Relaxed surfaces of Dy2Ru2Sn (Immm)

Miller indices refer to the conventional cell with roughly a = 4.4 Å, b = 5.9 Å, c = 8.2 Å. A slab's termination, or an adsorbate's site, needn't be the most stable one. Unless it was free, the lattice is the bulk crystal's, which may come from another functional.

A (001) slab (4 Dy, 4 Ru and 2 Sn atoms), relaxed in RPBE:
10
Lattice="4.3951 0 0 0 5.8484 0 0 0 23.2365" pbc="T T F"
Dy 2.198 0 7.904
Sn 2.198 2.924 9.259
Ru 0 1.218 9.439
Ru 0 4.63 9.439
Dy 2.198 0 11.325
Dy 0 2.924 11.912
Ru 2.198 1.706 13.797
Ru 2.198 4.143 13.797
Sn 0 0 13.977
Dy 0 2.924 15.332

A (001) slab with N added as an adsorbate (8 Dy, 1 N, 8 Ru and 4 Sn atoms), relaxed in RPBE with the first 12 atoms held:
21
Lattice="4.3951 5.8484 0 -4.3951 5.8484 0 0 0 23.2365" pbc="T T F"
Dy -2.198 5.848 6.654
Dy 2.198 5.848 6.654
Sn -2.198 2.924 8.009
Sn 2.198 2.924 8.009
Ru 0 1.218 8.189
Ru 0 4.63 8.189
Ru 0 7.067 8.189
Ru 0 10.478 8.189
Dy -2.198 5.848 10.075
Dy 2.198 5.848 10.075
Dy 0 2.924 10.662
Dy 0 8.773 10.662
Ru -2.197 4.219 12.499
Ru 2.198 7.477 12.501
Sn 0 -0.001 12.667
Ru 2.197 4.368 12.705
Sn 0 5.848 12.667
Ru -2.198 7.327 12.704
N 2.197 2.923 14.008
Dy -0.089 2.924 14.112
Dy 0.089 8.772 14.112

A (001) slab (8 Dy, 8 Ru and 4 Sn atoms), relaxed in RPBE with the first 12 atoms held:
20
Lattice="4.3951 5.8484 0 -4.3951 5.8484 0 0 0 23.2365" pbc="T T F"
Dy -2.198 5.848 6.654
Dy 2.198 5.848 6.654
Sn -2.198 2.924 8.009
Sn 2.198 2.924 8.009
Ru 0 1.218 8.189
Ru 0 4.63 8.189
Ru 0 7.067 8.189
Ru 0 10.478 8.189
Dy -2.198 5.848 10.075
Dy 2.198 5.848 10.075
Dy 0 2.924 10.662
Dy 0 8.773 10.662
Ru -2.198 4.142 12.545
Ru 2.198 4.142 12.545
Ru -2.198 7.555 12.546
Ru 2.198 7.554 12.545
Sn 0 0 12.737
Sn 0 5.848 12.737
Dy 0.001 2.924 14.079
Dy -0.001 8.772 14.079
